Relaxed structures from a DFT study of gaseous GeMeBr3; name: tribromo(methyl)germane

They can include metastable forms and fragments. An ion may have rearranged or come apart. Learned potentials proposed many of the starting structures.

The neutral form of GeMeBr3 (3 Br, 1 C, 1 Ge and 3 H atoms, singlet), relaxed in ωB97X-D3(BJ):
8
pbc="F F F"
Ge 0.259 -0.595 -0.452
C -0.372 0.855 0.647
H -1.037 0.457 1.413
H 0.483 1.344 1.115
H -0.91 1.567 0.021
Br -1.48 -1.667 -1.461
Br 1.397 -2.125 0.796
Br 1.661 0.163 -2.081

The cation of GeMeBr3 (3 Br, 1 C, 1 Ge and 3 H atoms, charge +1, doublet), relaxed in ωB97X-D3(BJ):
8
pbc="F F F"
Ge 0.27 -0.382 -0.542
C -0.258 0.958 0.717
H -0.871 0.5 1.492
H 0.644 1.398 1.146
H -0.822 1.725 0.182
Br -1.434 -1.884 -1.136
Br 0.923 -2.417 0.429
Br 1.549 0.102 -2.288

The anion of GeMeBr3 (3 Br, 1 C, 1 Ge and 3 H atoms, charge -1, doublet), relaxed in ωB97X-D3(BJ):
8
pbc="F F F"
Ge 0.277 -0.816 -0.498
C -0.37 0.678 0.605
H -1.003 0.279 1.401
H 0.486 1.195 1.039
H -0.951 1.355 -0.023
Br -1.937 -1.331 -1.62
Br 1.905 -1.751 1.205
Br 1.593 0.391 -2.108
